Relaxed crystal structures

InP3 (R-3m), relaxed in r2SCAN+rVV10:
{"group": "R-3m", "cell": {"a": 7.46, "c": 9.979}, "sites": [["In", "6c", 0, 0, 0.2716], ["P", "18h", 0.5177, 0.4823, 0.2794]]}

InP (Pnnm), relaxed in r2SCAN+rVV10:
{"group": "Pnnm", "cell": {"a": 7.005, "b": 7.225, "c": 4.18}, "sites": [["In", "4g", 0.1524, 0.2007, 0], ["P", "4g", 0.2115, 0.8469, 0]]}

In5P18 (P3m1), relaxed in r2SCAN+rVV10:
{"group": "P3m1", "cell": {"a": 7.396, "c": 10.045}, "sites": [["In", "1a", 0, 0, 0.2716], ["In", "1a", 0, 0, 0.7286], ["In", "1c", "2/3", "1/3", 0.6098], ["In", "1c", "2/3", "1/3", 0.0683], ["In", "1b", "1/3", "2/3", 0.9348], ["P", "3d", 0.5207, 0.4793, 0.276], ["P", "3d", 0.4806, 0.5194, 0.7165], ["P", "3d", 0.1813, 0.8187, 0.61], ["P", "3d", 0.1499, 0.8501, 0.0573], ["P", "3d", 0.8507, 0.1493, 0.9491], ["P", "3d", 0.8136, 0.1864, 0.391]]}

In2As3P3 (R3m), relaxed in r2SCAN+rVV10:
{"group": "R3m", "cell": {"a": 7.672, "c": 10.143}, "sites": [["In", "3a", 0, 0, 0.2743], ["In", "3a", 0, 0, 0.7289], ["As", "9b", 0.5155, 0.4845, 0.2749], ["P", "9b", 0.8184, 0.1816, 0.3911]]}

InAsP6 (R3m), relaxed in r2SCAN+rVV10:
{"group": "R3m", "cell": {"a": 7.271, "c": 10.069}, "sites": [["As", "3a", 0, 0, 0.277], ["In", "3a", 0, 0, 0.7426], ["P", "9b", 0.5142, 0.4858, 0.2849], ["P", "9b", 0.8229, 0.1771, 0.3932]]}

In2AsP (I-42d), relaxed in r2SCAN+rVV10:
{"group": "I-42d", "cell": {"a": 5.984, "c": 11.959}, "sites": [["As", "4a", 0, 0, 0], ["P", "4b", 0, 0, 0.5], ["In", "8d", 0.2606, 0.25, 0.125]]}
